Relaxed structures from a DFT study of these cases:
- tricarbonyl(trimethylenemethane)ruthenium adsorbed on a full inhibitor layer of benzoic acid (bound by PhCOOH + OH* → C7H5O2* + H2O; 0.7 per nm²) on methylated amorphous SiO2 (a model of SiOCH), with 2.8 Si-CH3 and 1.4 OH per nm²
- the reaction Ru(tmm)(CO)3 → Ru(tmm)(CO)2* + CO (Ru(tmm)(CO)3 = tricarbonyl(trimethylenemethane)ruthenium) at a full inhibitor layer of benzoic acid (bound by PhCOOH + OH* → C7H5O2* + H2O; 0.7 per nm²) on methylated amorphous SiO2 (a model of SiOCH), with 2.8 Si-CH3 and 1.4 OH per nm²
- the reaction O-H* + Ru(tmm)(CO)3 → O-Ru(CO)3(tmm·H)* (Ru(tmm)(CO)3 = tricarbonyl(trimethylenemethane)ruthenium) at a full inhibitor layer of benzoic acid (bound by PhCOOH + OH* → C7H5O2* + H2O; 0.7 per nm²) on methylated amorphous SiO2 (a model of SiOCH), with 2.8 Si-CH3 and 1.4 OH per nm²
- the reaction [C7H5O2]* + Ru(tmm)(CO)3 → [C7H5O2]Ru(tmm)(CO)2* + CO (Ru(tmm)(CO)3 = tricarbonyl(trimethylenemethane)ruthenium) at a full inhibitor layer of benzoic acid (bound by PhCOOH + OH* → C7H5O2* + H2O; 0.7 per nm²) on methylated amorphous SiO2 (a model of SiOCH), with 2.8 Si-CH3 and 1.4 OH per nm²

They can include metastable forms and reference structures, such as a clean host or a free molecule. Learned potentials proposed many of the starting structures, and made any amorphous part.

A slab (C18H30O60RuSi29), relaxed in r2SCAN+rVV10 with the first 34 atoms held:
138
Lattice="12.0481 0 0 -0.1842 12.0409 0 0 0 32.5" pbc="T T F"
H 6.495 8.504 6
H 1.397 2.37 6.221
H 5.891 4.253 6.189
H 11.44 11.547 6.236
O 0.269 11.591 6.618
O 0.771 2.226 6.933
O 8.161 3.645 7.092
H 10.633 4.226 7.212
Si 6.606 3.958 7.436
Si 6.571 8.685 7.449
Si 0.771 0.764 7.654
O 7.192 10.182 7.744
H 2.94 4.14 7.884
Si 9.444 3.98 8.027
O 5.941 2.668 8.148
O 7.549 7.546 8.092
O 5.076 8.57 8.086
O 2.237 0.405 8.21
O 6.488 5.182 8.481
O 9.145 0.083 8.704
O 11.695 0.874 8.784
O 9.067 5.368 8.81
O 3.884 10.753 8.875
O 9.703 2.679 8.951
Si 7.654 6.183 8.968
Si 7.948 10.878 9.001
Si 3.326 0.06 9.347
Si 10.2 1.178 9.301
Si 4.285 9.267 9.312
O 8.806 9.659 9.647
O 2.968 8.441 9.835
O 6.863 11.426 10.101
O 5.329 9.28 10.562
O 2.308 11.819 10.685
Si 3.016 4.296 9.331
O 3.011 5.891 9.465
O 4.475 1.163 9.659
Si 5.366 2.513 9.668
O 4.387 3.746 9.99
O 1.807 3.594 10.155
O 7.307 6.455 10.517
Si 2.848 7.022 10.577
O 6.538 2.619 10.807
O 10.322 1.092 10.904
Si 9.196 9.479 11.217
O 1.405 6.787 11.283
O 11.73 3.264 11.545
O 10.665 10.03 11.506
O 4.136 7.028 11.578
Si 1.304 3.31 11.671
O 9.021 7.962 11.714
Si 7.086 11.466 11.716
Si 10.467 2.34 11.921
O 9.037 3.156 11.874
Si 4.976 8.393 11.917
Si 7.577 2.408 12.035
Si 7.68 7.082 11.951
Si 1.997 0.286 12.134
O 7.939 0.842 12.069
O 8.156 10.338 12.098
O 1.962 1.923 12.222
O 0.3 11.827 12.288
O 6.415 7.953 12.515
O 1.687 4.573 12.646
Si 1.152 6.119 12.748
O 5.856 11.285 12.748
Si 11.431 10.621 12.801
O 4.006 9.23 12.893
O 8.014 5.955 13.034
O 2.762 11.586 13.21
O 0.257 9.368 13.318
O 10.754 1.828 13.419
O 11.693 6.12 13.355
O 7.061 2.757 13.534
H 9.21 3.886 13.746
O 1.919 7.175 13.732
O 10.375 11.256 13.889
Si 3.351 10.274 13.952
Si 1.125 8.479 14.355
Si 5.947 11.26 14.412
Si 10.282 0.707 14.477
O 9.147 4.262 14.635
Si 8.5 5.765 14.579
H 7.025 9.122 14.715
H 8.255 10.377 14.722
O 6.207 0.739 14.944
O 8.756 1.025 14.856
Si 7.354 1.881 14.913
Si 11.307 6.464 14.94
O 2.283 9.471 14.879
O 9.715 6.789 14.967
O 4.513 10.731 14.958
O 1.015 0.182 15.121
C 7.249 10.135 15.054
H 6.215 5.49 15.425
O 0.066 7.833 15.395
H 11.401 4.145 15.741
C 7.094 6.064 15.721
H 6.825 7.122 15.688
O 11.11 0.972 15.889
H 3.31 7.32 15.923
C 0.405 0.805 15.96
H 0.879 5.001 16.031
C 11.838 5.095 16.048
H 7.224 10.144 16.147
H 2.993 0.897 16.444
C 7.2 2.792 16.498
H 6.285 3.386 16.528
H 8.05 3.435 16.706
H 3.093 5.72 16.807
H 7.335 5.823 16.757
C 3.438 6.748 16.832
H 4.686 9.1 16.916
C 1.039 1.47 17.113
H 11.546 5.292 17.082
C 2.433 1.431 17.202
H 7.129 2.036 17.284
O 1.092 10.091 17.607
C 4.518 7.083 17.705
C 4.814 8.478 17.794
H 11.262 2.176 17.994
C 1.755 9.242 17.987
C 0.293 2.149 18.077
C 3.073 2.077 18.247
H 4.154 2.05 18.316
H 5.549 8.808 18.519
Ru 2.862 7.849 18.711
H 4.205 5.337 18.949
C 4.534 6.369 18.944
C 0.939 2.786 19.126
C 2.327 2.754 19.209
C 1.406 6.738 19.236
O 0.529 6.067 19.547
H 5.26 6.645 19.698
H 0.364 3.316 19.874
H 2.827 3.254 20.03
C 3.113 8.704 20.397
O 3.312 9.209 21.405

A slab (C18H30O60RuSi29), relaxed in r2SCAN+rVV10 with the first 34 atoms held:
138
Lattice="12.0481 0 0 -0.1842 12.0409 0 0 0 32.5" pbc="T T F"
H 6.495 8.504 6
H 1.397 2.37 6.221
H 5.891 4.253 6.189
H 11.44 11.547 6.236
O 0.269 11.591 6.618
O 0.771 2.226 6.933
O 8.161 3.645 7.092
H 10.633 4.226 7.212
Si 6.606 3.958 7.436
Si 6.571 8.685 7.449
Si 0.771 0.764 7.654
O 7.192 10.182 7.744
H 2.94 4.14 7.884
Si 9.444 3.98 8.027
O 5.941 2.668 8.148
O 7.549 7.546 8.092
O 5.076 8.57 8.086
O 2.237 0.405 8.21
O 6.488 5.182 8.481
O 9.145 0.083 8.704
O 11.695 0.874 8.784
O 9.067 5.368 8.81
O 3.884 10.753 8.875
O 9.703 2.679 8.951
Si 7.654 6.183 8.968
Si 7.948 10.878 9.001
Si 3.326 0.06 9.347
Si 10.2 1.178 9.301
Si 4.285 9.267 9.312
O 8.806 9.659 9.647
O 2.968 8.441 9.835
O 6.863 11.426 10.101
O 5.329 9.28 10.562
O 2.308 11.819 10.685
Si 3.018 4.298 9.33
O 3.02 5.893 9.464
O 4.475 1.162 9.66
Si 5.367 2.512 9.669
O 4.385 3.743 9.992
O 1.802 3.599 10.148
O 7.315 6.449 10.523
Si 2.85 7.022 10.577
O 6.537 2.618 10.811
O 10.326 1.094 10.904
Si 9.195 9.478 11.216
O 1.404 6.782 11.277
O 11.726 3.274 11.547
O 10.664 10.036 11.495
O 4.132 7.032 11.583
Si 1.302 3.318 11.666
O 9.02 7.962 11.719
Si 7.089 11.466 11.715
Si 10.469 2.343 11.921
O 9.037 3.157 11.877
Si 4.971 8.397 11.918
Si 7.578 2.405 12.037
Si 7.678 7.084 11.959
Si 1.995 0.292 12.129
O 7.947 0.841 12.065
O 8.155 10.336 12.099
O 1.952 1.927 12.214
O 0.305 11.821 12.304
O 6.411 7.959 12.513
O 1.699 4.574 12.64
Si 1.164 6.12 12.746
Si 11.43 10.61 12.798
O 5.86 11.293 12.751
O 3.996 9.257 12.869
O 8.003 5.973 13.063
O 2.768 11.618 13.214
O 0.24 9.343 13.303
O 10.76 1.82 13.415
O 11.71 6.112 13.364
O 7.066 2.746 13.54
H 9.221 3.895 13.727
O 1.932 7.181 13.721
Si 3.346 10.29 13.936
O 10.368 11.245 13.881
Si 1.133 8.479 14.343
Si 5.946 11.256 14.413
Si 10.287 0.697 14.469
O 9.174 4.261 14.62
Si 8.528 5.766 14.594
H 6.991 9.104 14.706
H 8.241 10.343 14.75
O 8.765 1.015 14.859
Si 7.364 1.872 14.918
Si 11.334 6.462 14.949
O 2.265 9.501 14.854
O 6.218 0.73 14.96
O 9.745 6.791 14.97
O 4.502 10.745 14.952
C 7.226 10.109 15.06
O 0.805 12.023 15.198
O 0.093 7.833 15.402
H 6.267 5.531 15.541
O 4.395 7.562 15.549
H 11.431 4.148 15.77
C 7.185 6.053 15.81
H 6.967 7.122 15.837
O 11.133 0.961 15.872
C 0.412 0.709 15.976
H 0.911 5.007 16.046
C 11.869 5.102 16.065
H 7.179 10.106 16.153
H 3.008 0.738 16.424
C 7.227 2.782 16.504
H 6.319 3.383 16.547
C 4.161 7.841 16.633
H 8.085 3.416 16.706
H 7.484 5.755 16.816
C 1.081 1.405 17.09
H 11.584 5.313 17.098
H 2.29 10.297 17.13
C 2.473 1.317 17.168
H 7.16 2.023 17.289
H 4.682 10.797 17.388
C 0.372 2.156 18.029
H 11.343 2.224 17.954
C 2.292 9.912 18.142
H 4.231 1.916 18.234
C 3.151 1.981 18.177
C 4.641 10.396 18.393
Ru 3.828 8.302 18.461
H 1.324 9.673 18.567
C 2.569 6.914 18.82
C 1.056 2.815 19.04
C 3.364 10.255 19.021
H 5.514 10.545 19.018
C 2.442 2.73 19.113
O 1.772 6.124 19.056
C 5.382 7.428 19.143
O 6.323 6.927 19.565
H 0.512 3.407 19.765
H 2.972 3.256 19.898
C 3.378 9.552 20.267
H 2.434 9.314 20.741
H 4.224 9.683 20.93

A slab (C18H30O60RuSi29), relaxed in r2SCAN+rVV10 with the first 34 atoms held:
138
Lattice="12.0481 0 0 -0.1842 12.0409 0 0 0 32.5" pbc="T T F"
H 6.495 8.504 6
H 1.397 2.37 6.221
H 5.891 4.253 6.189
H 11.44 11.547 6.236
O 0.269 11.591 6.618
O 0.771 2.226 6.933
O 8.161 3.645 7.092
H 10.633 4.226 7.212
Si 6.606 3.958 7.436
Si 6.571 8.685 7.449
Si 0.771 0.764 7.654
O 7.192 10.182 7.744
H 2.94 4.14 7.884
Si 9.444 3.98 8.027
O 5.941 2.668 8.148
O 7.549 7.546 8.092
O 5.076 8.57 8.086
O 2.237 0.405 8.21
O 6.488 5.182 8.481
O 9.145 0.083 8.704
O 11.695 0.874 8.784
O 9.067 5.368 8.81
O 3.884 10.753 8.875
O 9.703 2.679 8.951
Si 7.654 6.183 8.968
Si 7.948 10.878 9.001
Si 3.326 0.06 9.347
Si 10.2 1.178 9.301
Si 4.285 9.267 9.312
O 8.806 9.659 9.647
O 2.968 8.441 9.835
O 6.863 11.426 10.101
O 5.329 9.28 10.562
O 2.308 11.819 10.685
Si 3.015 4.296 9.332
O 3.01 5.891 9.466
O 4.475 1.163 9.659
Si 5.365 2.513 9.668
O 4.386 3.746 9.99
O 1.805 3.594 10.155
O 7.307 6.455 10.517
Si 2.848 7.022 10.578
O 6.538 2.622 10.806
O 10.322 1.092 10.904
Si 9.197 9.48 11.216
O 1.405 6.788 11.286
O 11.73 3.263 11.548
O 10.667 10.03 11.504
O 4.135 7.029 11.579
Si 1.305 3.311 11.672
O 9.021 7.963 11.715
Si 7.087 11.467 11.715
Si 10.468 2.34 11.922
O 9.038 3.157 11.873
Si 4.975 8.394 11.917
Si 7.577 2.409 12.033
Si 7.68 7.084 11.951
Si 1.998 0.287 12.134
O 7.939 0.844 12.066
O 8.159 10.341 12.098
O 1.965 1.924 12.221
O 0.302 11.828 12.29
O 6.414 7.954 12.515
O 1.689 4.574 12.646
Si 1.154 6.119 12.75
O 5.857 11.284 12.748
Si 11.434 10.619 12.799
O 4.005 9.231 12.892
O 8.014 5.958 13.036
O 2.762 11.587 13.212
O 0.263 9.368 13.312
O 10.752 1.825 13.419
O 11.696 6.118 13.36
O 7.062 2.758 13.533
H 9.208 3.888 13.742
O 1.922 7.175 13.734
O 10.383 11.252 13.892
Si 3.352 10.275 13.952
Si 1.128 8.48 14.354
Si 5.948 11.261 14.412
Si 10.28 0.704 14.475
O 9.151 4.263 14.631
Si 8.502 5.766 14.58
H 7.019 9.122 14.726
H 8.256 10.371 14.716
O 8.751 1.016 14.848
O 6.203 0.741 14.941
Si 7.354 1.879 14.91
Si 11.309 6.468 14.944
O 2.284 9.473 14.88
O 9.718 6.791 14.969
O 4.515 10.729 14.958
O 1.031 0.249 15.132
C 7.25 10.137 15.055
H 6.215 5.503 15.426
O 0.068 7.839 15.394
C 7.101 6.064 15.726
H 6.841 7.125 15.706
H 11.356 4.167 15.802
O 11.097 0.972 15.892
H 3.241 7.237 15.945
C 0.397 0.852 15.966
H 0.876 4.968 15.992
C 11.842 5.107 16.06
H 7.231 10.155 16.148
H 2.979 1.08 16.447
C 7.207 2.791 16.495
H 6.304 3.402 16.521
H 8.067 3.42 16.706
H 7.342 5.81 16.759
H 4.669 9.041 16.834
H 3.039 5.674 16.897
C 3.395 6.697 16.87
C 0.998 1.545 17.121
H 11.611 5.344 17.102
C 2.393 1.586 17.205
H 7.12 2.037 17.281
O 1.119 10.092 17.614
C 4.51 7.05 17.691
C 4.822 8.444 17.726
H 11.188 2.152 18.003
C 1.783 9.248 18.002
C 0.218 2.186 18.084
C 2.998 2.273 18.245
H 4.079 2.308 18.31
H 5.588 8.787 18.412
Ru 2.899 7.866 18.731
H 4.23 5.348 19.001
C 4.566 6.377 18.951
C 0.83 2.863 19.128
C 2.217 2.913 19.205
C 1.453 6.783 19.34
O 0.585 6.123 19.695
H 5.323 6.67 19.668
H 0.228 3.364 19.874
H 2.69 3.448 20.02
C 3.221 8.772 20.379
O 3.463 9.3 21.365

A slab (C18H30O60RuSi29), relaxed in r2SCAN+rVV10 with the first 34 atoms held:
138
Lattice="12.0481 0 0 -0.1842 12.0409 0 0 0 32.5" pbc="T T F"
H 6.495 8.504 6
H 1.397 2.37 6.221
H 5.891 4.253 6.189
H 11.44 11.547 6.236
O 0.269 11.591 6.618
O 0.771 2.226 6.933
O 8.161 3.645 7.092
H 10.633 4.226 7.212
Si 6.606 3.958 7.436
Si 6.571 8.685 7.449
Si 0.771 0.764 7.654
O 7.192 10.182 7.744
H 2.94 4.14 7.884
Si 9.444 3.98 8.027
O 5.941 2.668 8.148
O 7.549 7.546 8.092
O 5.076 8.57 8.086
O 2.237 0.405 8.21
O 6.488 5.182 8.481
O 9.145 0.083 8.704
O 11.695 0.874 8.784
O 9.067 5.368 8.81
O 3.884 10.753 8.875
O 9.703 2.679 8.951
Si 7.654 6.183 8.968
Si 7.948 10.878 9.001
Si 3.326 0.06 9.347
Si 10.2 1.178 9.301
Si 4.285 9.267 9.312
O 8.806 9.659 9.647
O 2.968 8.441 9.835
O 6.863 11.426 10.101
O 5.329 9.28 10.562
O 2.308 11.819 10.685
Si 3.024 4.276 9.324
O 3.022 5.872 9.461
O 4.476 1.163 9.663
Si 5.369 2.514 9.663
O 4.393 3.746 9.993
O 1.828 3.516 10.117
O 7.313 6.356 10.549
Si 2.854 7.016 10.553
O 6.552 2.651 10.774
O 10.368 1.093 10.9
O 1.4 6.772 11.231
Si 9.156 9.454 11.219
O 11.769 3.269 11.549
Si 1.339 3.256 11.642
O 4.117 7.058 11.574
O 8.979 7.923 11.64
O 10.645 9.928 11.551
O 9.087 3.2 11.737
Si 7.092 11.516 11.722
Si 10.482 2.369 11.894
Si 4.99 8.394 11.925
O 7.98 0.892 11.984
Si 7.644 2.469 11.953
Si 7.684 7.009 11.98
Si 1.955 0.224 12.132
O 8.126 10.343 12.104
O 1.935 1.859 12.234
O 0.274 11.723 12.273
O 6.417 7.915 12.504
O 1.798 4.529 12.568
Si 1.194 6.046 12.665
Si 11.428 10.519 12.827
O 5.872 11.441 12.799
O 4.1 9.233 12.98
O 8.058 6.026 13.202
O 11.73 5.974 13.242
O 2.656 11.472 13.217
O 10.736 1.827 13.397
O 0.217 9.273 13.43
O 7.174 2.852 13.456
O 4.864 5.3 13.514
O 1.951 7.082 13.684
O 10.405 11.201 13.91
H 10.016 8.192 13.97
H 8.438 8.927 14.037
Si 3.318 10.228 14.001
Si 10.249 0.665 14.396
Si 1.115 8.313 14.389
Si 5.831 11.516 14.463
C 5.023 5.716 14.557
C 9.104 8.259 14.564
O 8.682 0.877 14.65
Si 8.5 6.516 14.741
Si 7.46 1.968 14.81
Si 11.49 6.01 14.887
O 2.282 9.332 14.91
O 6.141 1.02 14.976
H 8.093 10.649 14.991
O 4.402 10.92 14.972
O 0.98 0.467 15.198
O 9.919 5.773 15.169
H 6.839 9.424 15.154
H 11.906 3.679 15.304
C 7.074 10.476 15.306
H 1.386 4.554 15.411
O 0.078 7.496 15.362
H 9.377 8.71 15.518
C 0.327 4.596 15.67
O 7.388 6.171 15.826
O 10.948 0.959 15.878
C 0.238 0.891 16.055
C 7.976 3.022 16.223
H 9.065 3.107 16.157
H 7.598 4.044 16.205
Ru 5.386 6.022 16.435
H 7.003 10.698 16.375
H 5.471 9.057 16.501
C 5.307 4.154 16.786
H 0.243 4.611 16.758
H 2.738 0.995 16.904
C 3.588 6.08 16.887
H 7.807 8.596 17.042
O 5.032 3.102 17.142
C 5.167 8.236 17.129
H 7.736 2.55 17.178
O 2.488 6.163 17.192
C 0.686 1.399 17.368
H 4.129 8.279 17.437
C 2.054 1.388 17.647
C 6.124 7.598 17.942
C 7.554 8.036 17.936
H 8.235 7.194 18.034
H 10.775 1.923 18.068
C 11.832 1.912 18.301
C 5.783 6.418 18.637
H 7.686 8.694 18.802
C 2.512 1.885 18.857
H 3.573 1.878 19.074
H 6.582 5.873 19.126
H 4.802 6.301 19.082
C 0.249 2.412 19.508
C 1.612 2.398 19.786
H 11.6 2.815 20.231
H 1.974 2.789 20.73

A slab (C18H30O60RuSi29), relaxed in r2SCAN+rVV10 with the first 34 atoms held:
138
Lattice="12.0481 0 0 -0.1842 12.0409 0 0 0 32.5" pbc="T T F"
H 6.495 8.504 6
H 1.397 2.37 6.221
H 5.891 4.253 6.189
H 11.44 11.547 6.236
O 0.269 11.591 6.618
O 0.771 2.226 6.933
O 8.161 3.645 7.092
H 10.633 4.226 7.212
Si 6.606 3.958 7.436
Si 6.571 8.685 7.449
Si 0.771 0.764 7.654
O 7.192 10.182 7.744
H 2.94 4.14 7.884
Si 9.444 3.98 8.027
O 5.941 2.668 8.148
O 7.549 7.546 8.092
O 5.076 8.57 8.086
O 2.237 0.405 8.21
O 6.488 5.182 8.481
O 9.145 0.083 8.704
O 11.695 0.874 8.784
O 9.067 5.368 8.81
O 3.884 10.753 8.875
O 9.703 2.679 8.951
Si 7.654 6.183 8.968
Si 7.948 10.878 9.001
Si 3.326 0.06 9.347
Si 10.2 1.178 9.301
Si 4.285 9.267 9.312
O 8.806 9.659 9.647
O 2.968 8.441 9.835
O 6.863 11.426 10.101
O 5.329 9.28 10.562
O 2.308 11.819 10.685
Si 3.016 4.296 9.327
O 3.016 5.892 9.454
O 4.473 1.163 9.657
Si 5.362 2.514 9.668
O 4.385 3.749 9.984
O 1.801 3.599 10.147
O 7.301 6.449 10.518
Si 2.858 7.02 10.567
O 6.53 2.621 10.809
O 10.318 1.086 10.904
Si 9.184 9.472 11.22
O 1.41 6.797 11.265
O 11.708 3.273 11.518
O 10.656 10.007 11.532
O 4.138 7.024 11.574
Si 1.281 3.307 11.654
O 9.006 7.955 11.718
Si 7.08 11.468 11.716
Si 10.451 2.348 11.907
O 9.025 3.163 11.852
Si 4.97 8.393 11.917
Si 7.57 2.41 12.033
Si 7.667 7.074 11.956
Si 1.987 0.277 12.136
O 7.931 0.845 12.07
O 8.153 10.342 12.1
O 1.919 1.913 12.205
O 0.305 11.78 12.289
O 6.406 7.953 12.518
O 1.649 4.574 12.634
Si 1.14 6.128 12.718
O 5.846 11.282 12.741
Si 11.42 10.601 12.823
O 3.989 9.225 12.885
O 7.99 5.95 13.046
O 2.747 11.58 13.221
O 11.668 6.184 13.284
O 10.739 1.845 13.407
O 0.204 9.338 13.39
O 7.085 2.766 13.541
C 4.262 3.434 13.574
O 1.912 7.155 13.73
H 9.18 3.874 13.754
O 10.406 11.273 13.926
Si 3.35 10.269 13.955
Si 1.137 8.452 14.371
Si 5.94 11.265 14.407
Si 10.287 0.735 14.483
O 9.151 4.263 14.638
Si 8.485 5.759 14.59
O 4.134 3.69 14.665
H 7.037 9.136 14.702
H 8.255 10.404 14.727
O 8.75 1.008 14.847
O 6.196 0.75 14.924
Si 7.359 1.877 14.919
Si 11.293 6.391 14.889
O 2.273 9.466 14.881
O 1.069 0.675 15.034
O 9.722 6.773 14.951
C 7.249 10.149 15.048
O 4.513 10.727 14.953
H 11.789 4.035 15.184
O 0.085 7.752 15.423
H 6.213 5.514 15.482
H 6.857 7.137 15.732
C 11.883 4.918 15.82
C 7.107 6.074 15.757
O 11.086 1.046 15.898
C 0.389 1.12 15.934
H 0.885 5.036 16.101
H 7.212 10.154 16.14
H 10.313 10.214 16.251
H 2.933 1.603 16.407
C 7.211 2.785 16.504
H 6.313 3.403 16.522
H 0.713 10.65 16.573
H 8.075 3.404 16.73
H 11.315 4.728 16.729
H 7.382 5.827 16.783
C 0.923 1.809 17.119
C 2.304 2.008 17.19
H 7.105 2.029 17.287
C 10.275 9.878 17.281
C 0.603 10.281 17.585
Ru 11.742 8.22 17.665
H 9.29 9.705 17.695
H 11.068 2.155 18.048
C 10.474 6.893 18.042
C 0.088 2.314 18.117
C 2.841 2.729 18.244
C 11.351 10.188 18.16
H 1.459 10.42 18.234
H 3.91 2.898 18.295
C 1.167 7.265 18.349
O 9.662 6.141 18.376
O 2.039 6.717 18.867
C 0.633 3.032 19.17
C 2.006 3.248 19.229
C 11.324 9.427 19.39
H -0.014 3.438 19.938
H 10.364 9.231 19.853
H 2.425 3.829 20.041
H 0.107 9.53 20.077

A slab (C17H30O59RuSi29), relaxed in r2SCAN+rVV10 with the first 34 atoms held:
136
Lattice="12.0481 0 0 -0.1842 12.0409 0 0 0 32.5" pbc="T T F"
H 6.495 8.504 6
H 1.397 2.37 6.221
H 5.891 4.253 6.189
H 11.44 11.547 6.236
O 0.269 11.591 6.618
O 0.771 2.226 6.933
O 8.161 3.645 7.092
H 10.633 4.226 7.212
Si 6.606 3.958 7.436
Si 6.571 8.685 7.449
Si 0.771 0.764 7.654
O 7.192 10.182 7.744
H 2.94 4.14 7.884
Si 9.444 3.98 8.027
O 5.941 2.668 8.148
O 7.549 7.546 8.092
O 5.076 8.57 8.086
O 2.237 0.405 8.21
O 6.488 5.182 8.481
O 9.145 0.083 8.704
O 11.695 0.874 8.784
O 9.067 5.368 8.81
O 3.884 10.753 8.875
O 9.703 2.679 8.951
Si 7.654 6.183 8.968
Si 7.948 10.878 9.001
Si 3.326 0.06 9.347
Si 10.2 1.178 9.301
Si 4.285 9.267 9.312
O 8.806 9.659 9.647
O 2.968 8.441 9.835
O 6.863 11.426 10.101
O 5.329 9.28 10.562
O 2.308 11.819 10.685
Si 3.015 4.296 9.327
O 3.021 5.892 9.45
O 4.474 1.162 9.655
Si 5.361 2.512 9.666
O 4.38 3.743 9.99
O 1.797 3.604 10.144
O 7.303 6.449 10.518
Si 2.859 7.018 10.564
O 6.526 2.617 10.807
O 10.32 1.094 10.904
Si 9.184 9.476 11.222
O 1.412 6.789 11.263
O 11.713 3.281 11.522
O 10.649 10.019 11.547
O 4.141 7.021 11.57
Si 1.288 3.308 11.656
O 9.009 7.957 11.714
Si 7.078 11.469 11.717
O 9.017 3.169 11.847
Si 10.449 2.36 11.903
Si 4.972 8.39 11.915
Si 7.566 2.41 12.032
Si 7.671 7.077 11.954
Si 1.989 0.277 12.137
O 7.932 0.845 12.07
O 8.147 10.34 12.101
O 1.935 1.915 12.194
O 0.309 11.773 12.295
O 6.408 7.951 12.516
O 1.672 4.571 12.634
Si 1.156 6.121 12.72
O 5.843 11.283 12.741
Si 11.412 10.609 12.842
O 3.988 9.22 12.883
O 8.003 5.956 13.044
O 2.749 11.577 13.222
O 11.688 6.162 13.303
O 10.727 1.867 13.404
O 0.175 9.334 13.419
O 7.06 2.764 13.532
O 1.919 7.168 13.72
H 9.177 3.871 13.758
O 10.41 11.298 13.945
Si 3.352 10.266 13.95
Si 1.13 8.447 14.375
Si 5.945 11.256 14.409
Si 10.287 0.763 14.489
O 9.139 4.26 14.642
Si 8.491 5.764 14.588
H 7.068 9.137 14.677
H 8.265 10.422 14.748
O 6.197 0.74 14.929
O 1.053 0.817 14.932
O 8.751 1.038 14.86
Si 7.342 1.883 14.913
Si 11.308 6.37 14.906
O 2.266 9.472 14.877
O 9.739 6.764 14.956
C 7.257 10.147 15.046
O 4.514 10.716 14.953
H 11.798 4.014 15.188
O 0.118 7.717 15.447
H 6.216 5.533 15.456
C 7.109 6.087 15.747
H 6.871 7.153 15.731
C 11.85 4.883 15.847
O 11.102 1.092 15.897
C 0.407 1.165 15.897
H 7.207 10.123 16.136
H 0.83 4.997 16.199
H 2.979 1.372 16.394
C 7.175 2.795 16.495
H 6.268 3.4 16.512
H 0.71 10.701 16.508
H 8.03 3.428 16.716
H 11.221 4.676 16.712
H 7.365 5.833 16.776
C 0.995 1.687 17.14
C 2.389 1.726 17.231
H 7.084 2.041 17.28
H 2.442 9.111 17.343
C 0.124 10.484 17.394
C 9.872 8.377 17.541
O 8.725 8.474 17.604
H 11.322 11.126 17.583
Ru 11.746 8.303 17.673
H 11.177 2.098 18.118
C 0.208 2.129 18.203
C 1.809 8.934 18.205
C 2.987 2.205 18.384
H 4.068 2.232 18.46
C 11.786 6.627 18.515
C 0.771 9.861 18.501
H 2.245 8.366 19.017
O 11.798 5.69 19.189
C 0.814 2.609 19.354
C 2.201 2.646 19.444
C 11.892 9.4 19.51
H 11.027 10.013 19.732
H 0.207 2.969 20.174
H 2.67 3.022 20.346
H 0.232 8.83 20.345

A slab (C11H24O57Si29), relaxed in r2SCAN+rVV10 with the first 34 atoms held:
121
Lattice="12.0481 0 0 -0.1842 12.0409 0 0 0 27.5" pbc="T T F"
H 6.495 8.504 6
H 1.397 2.37 6.221
H 5.891 4.253 6.189
H 11.44 11.547 6.235
O 0.269 11.591 6.618
O 0.771 2.226 6.933
O 8.161 3.645 7.092
H 10.633 4.226 7.212
Si 6.606 3.958 7.436
Si 6.571 8.685 7.449
Si 0.771 0.764 7.654
O 7.192 10.182 7.743
H 2.94 4.14 7.884
Si 9.444 3.98 8.027
O 5.941 2.668 8.148
O 7.549 7.546 8.092
O 5.076 8.57 8.086
O 2.237 0.405 8.21
O 6.488 5.182 8.481
O 9.145 0.083 8.704
O 11.695 0.874 8.784
O 9.067 5.368 8.81
O 3.884 10.753 8.875
O 9.703 2.679 8.951
Si 7.654 6.183 8.968
Si 7.948 10.878 9
Si 3.326 0.06 9.347
Si 10.2 1.178 9.301
Si 4.285 9.267 9.312
O 8.806 9.659 9.647
O 2.968 8.441 9.835
O 6.863 11.426 10.101
O 5.329 9.28 10.562
O 2.308 11.819 10.685
Si 3.016 4.299 9.331
O 3.009 5.893 9.471
O 4.471 1.164 9.661
Si 5.365 2.514 9.67
O 4.385 3.747 9.989
O 1.805 3.595 10.151
O 7.309 6.461 10.518
Si 2.848 7.025 10.582
O 6.527 2.617 10.819
O 10.326 1.091 10.902
Si 9.209 9.477 11.209
O 1.407 6.794 11.293
O 11.726 3.27 11.537
O 10.692 10.02 11.467
O 4.136 7.033 11.583
Si 1.298 3.319 11.666
O 9.022 7.966 11.718
Si 7.101 11.465 11.714
O 9.029 3.167 11.849
Si 10.458 2.351 11.909
Si 4.968 8.403 11.919
Si 7.578 2.409 12.039
Si 7.675 7.092 11.954
Si 2.012 0.294 12.136
O 7.944 0.845 12.069
O 8.188 10.353 12.093
O 1.961 1.93 12.219
O 0.323 11.828 12.345
O 6.41 7.968 12.515
O 1.686 4.576 12.644
O 5.874 11.264 12.745
Si 1.159 6.126 12.758
Si 11.437 10.596 12.777
O 3.974 9.251 12.864
O 8.001 5.968 13.043
O 0.265 9.35 13.301
O 2.753 11.623 13.259
O 10.731 1.836 13.402
O 11.702 6.125 13.366
O 7.09 2.748 13.551
O 1.935 7.176 13.742
H 9.215 3.892 13.754
O 10.383 11.241 13.851
Si 3.36 10.282 13.96
Si 1.136 8.479 14.36
Si 5.982 11.23 14.411
Si 10.314 0.693 14.459
O 9.164 4.28 14.636
Si 8.504 5.778 14.584
H 7.076 9.102 14.715
H 8.298 10.365 14.716
O 6.248 0.712 14.938
O 8.803 1.021 14.888
Si 7.389 1.859 14.925
Si 11.306 6.478 14.948
O 2.266 9.505 14.881
O 4.548 10.698 14.946
O 9.716 6.809 14.961
C 7.293 10.118 15.048
H 6.228 5.49 15.431
O 0.074 7.843 15.397
H 1.535 1.83 15.631
O 11.38 0.924 15.685
H 11.452 4.152 15.748
C 7.107 6.053 15.744
H 6.844 7.112 15.752
H 0.879 5.076 16.102
C 11.836 5.12 16.07
H 7.279 10.132 16.14
H 3.943 1.992 16.201
C 1.978 1.143 16.34
C 7.229 2.765 16.511
C 11.639 11.998 16.54
H 6.306 3.343 16.563
C 3.322 1.238 16.667
H 8.07 3.424 16.704
H 7.358 5.769 16.766
C 1.193 0.138 16.912
O 10.927 11.1 16.909
H 11.488 5.308 17.088
H 7.193 2.01 17.3
C 3.883 0.34 17.567
H 4.939 0.404 17.801
C 1.576 11.28 17.817
C 2.917 11.385 18.145
H 0.952 10.499 18.233
H 3.363 10.683 18.839
